Relaxed structures: Pm-3m KMgH3(110) on P-4m2 InGaAs2(112) [zincblende (110)]

2 cells of KMgH3(110) on 1 of InGaAs2(112), with [1-10] along [1-10]; the film is strained by +4.7% and +3.9% in the plane and −0.9% along its normal. The learned potential PET-MAD placed the film on the substrate, for up to three pairs of terminations. DFT then relaxed up to 6 Å on each side of the interface, with the rest of the substrate held and the rest of the film rigid, and the same atoms of each slab alone.

The interface (22 As, 11 Ga, 42 H, 11 In, 14 K and 14 Mg atoms), relaxed in r2SCAN+rVV10:
114
Lattice="5.8388 0 0 0 8.3214 0 0 0 56" pbc="T T F"
As 4.31 1.678 7.165
As 4.081 6.077 7.326
In 5.426 3.92 7.904
Ga 5.42 8.002 7.97
In 2.943 1.801 9.44
Ga 2.927 5.968 9.516
As 1.466 7.96 9.506
As 1.476 3.971 9.675
As 4.37 5.916 11.557
As 4.333 1.921 11.699
Ga 5.822 3.903 11.67
In 5.821 8.094 11.675
As 1.46 3.852 13.646
Ga 2.919 1.857 13.729
In 2.919 6.018 13.729
As 1.46 8.183 13.813
As 4.379 1.804 15.726
In 0 3.969 15.809
Ga 0 8.13 15.809
As 4.379 6.135 15.893
As 1.46 8.077 17.806
In 2.919 1.921 17.89
Ga 2.919 6.082 17.89
As 1.46 4.086 17.974
As 4.379 6.028 19.886
Ga 0 4.033 19.97
In 0 8.194 19.97
As 4.379 2.038 20.054
Ga 2.919 1.985 22.05
As 1.46 3.98 21.966
In 2.919 6.145 22.05
As 1.46 8.311 22.134
As 4.351 1.913 24.072
In 5.819 4.072 24.107
Ga 5.825 8.249 24.109
As 4.378 6.248 24.221
As 1.472 8.179 26.087
As 1.463 4.214 26.247
Ga 2.936 6.195 26.238
In 2.907 2.043 26.267
Ga 5.703 4.157 28.088
In 5.678 8.186 28.084
As 4.143 6.079 28.371
As 4.339 2.132 28.461
H 0.735 3.908 29.497
H 0.831 7.689 29.655
K 2.356 1.042 30.834
Mg 5.293 3.116 30.945
K 2.322 5.247 30.876
Mg 5.334 7.25 31.046
H 5.342 1.028 31.185
H 5.291 5.245 31.179
H 0.962 3.134 32.242
H 3.785 3.141 32.219
H 3.76 7.311 32.227
H 0.939 7.267 32.369
H 2.388 1.059 33.691
K 5.311 1.057 33.73
Mg 2.387 3.132 33.658
H 2.396 5.205 33.703
K 5.309 5.196 33.735
Mg 2.382 7.295 33.687
H 0.923 3.131 35.074
H 3.857 3.13 35.068
H 0.938 7.293 35.109
H 3.861 7.295 35.069
K 2.39 1.052 36.475
H 5.309 1.052 36.475
Mg 5.309 3.132 36.475
K 2.39 5.212 36.475
H 5.309 5.212 36.475
Mg 5.309 7.293 36.475
H 0.93 3.132 37.867
H 3.849 3.132 37.867
H 0.93 7.293 37.867
H 3.849 7.293 37.867
H 2.39 1.052 39.258
K 5.309 1.052 39.258
Mg 2.39 3.132 39.258
H 2.39 5.212 39.258
K 5.309 5.212 39.258
Mg 2.39 7.293 39.258
H 0.93 3.132 40.65
H 3.849 3.132 40.65
H 0.93 7.293 40.65
H 3.849 7.293 40.65
K 2.39 1.052 42.042
H 5.309 1.052 42.042
Mg 5.309 3.132 42.042
K 2.39 5.212 42.042
H 5.309 5.212 42.042
Mg 5.309 7.293 42.042
H 0.93 3.132 43.434
H 3.849 3.132 43.434
H 0.93 7.293 43.434
H 3.849 7.293 43.434
K 5.273 1.047 44.789
H 2.394 1.052 44.834
Mg 2.371 3.128 44.848
H 2.394 5.213 44.834
K 5.273 5.208 44.789
Mg 2.371 7.289 44.848
H 0.859 3.131 46.07
H 0.859 7.292 46.07
H 3.734 3.131 46.361
H 3.734 7.292 46.361
H 5.152 1.049 47.469
Mg 5.409 3.126 47.467
H 5.152 5.209 47.469
Mg 5.409 7.286 47.467
K 2.244 1.048 47.843
K 2.244 5.208 47.843
H 0.758 3.125 48.84
H 0.758 7.286 48.84

The strained slab of Pm-3m KMgH3(110) alone (42 H, 14 K and 14 Mg atoms), relaxed in r2SCAN+rVV10:
70
Lattice="5.8388 0 0 0 8.3214 0 0 0 33.6" pbc="T T F"
H 0.755 3.124 7.226
H 0.76 7.289 7.232
K 2.243 1.053 8.232
K 2.243 5.207 8.214
H 5.147 1.049 8.591
Mg 5.401 3.128 8.595
H 5.146 5.213 8.592
Mg 5.402 7.289 8.597
H 3.714 3.134 9.684
H 3.718 7.296 9.691
H 0.844 3.131 10.002
H 0.841 7.297 10.006
H 2.384 1.055 11.223
Mg 2.362 3.13 11.212
H 2.379 5.215 11.223
Mg 2.364 7.29 11.21
K 5.271 1.047 11.269
K 5.269 5.213 11.273
H 3.857 3.134 12.591
H 3.856 7.294 12.59
H 0.942 3.136 12.666
H 0.94 7.294 12.667
K 2.387 1.053 14.009
H 5.307 1.053 14.009
Mg 5.307 3.133 14.009
K 2.387 5.213 14.009
H 5.307 5.213 14.009
Mg 5.307 7.294 14.009
H 0.928 3.133 15.401
H 3.847 3.133 15.401
H 0.928 7.294 15.401
H 3.847 7.294 15.401
H 2.387 1.053 16.793
K 5.307 1.053 16.793
Mg 2.387 3.133 16.793
H 2.387 5.213 16.793
K 5.307 5.213 16.793
Mg 2.387 7.294 16.793
H 0.928 3.133 18.184
H 3.847 3.133 18.184
H 0.928 7.294 18.184
H 3.847 7.294 18.184
K 2.387 1.053 19.576
H 5.307 1.053 19.576
Mg 5.307 3.133 19.576
K 2.387 5.213 19.576
H 5.307 5.213 19.576
Mg 5.307 7.294 19.576
H 0.928 3.133 20.968
H 3.847 3.133 20.968
H 0.928 7.294 20.968
H 3.847 7.294 20.968
K 5.271 1.048 22.323
K 5.271 5.209 22.323
H 2.392 1.054 22.368
Mg 2.369 3.129 22.382
H 2.392 5.214 22.368
Mg 2.369 7.29 22.382
H 0.857 3.132 23.604
H 0.857 7.293 23.604
H 3.732 3.133 23.895
H 3.732 7.293 23.895
H 5.15 1.05 25.003
Mg 5.406 3.127 25.001
H 5.15 5.211 25.003
Mg 5.406 7.287 25.001
K 2.242 1.049 25.377
K 2.242 5.21 25.377
H 0.756 3.126 26.374
H 0.756 7.287 26.374
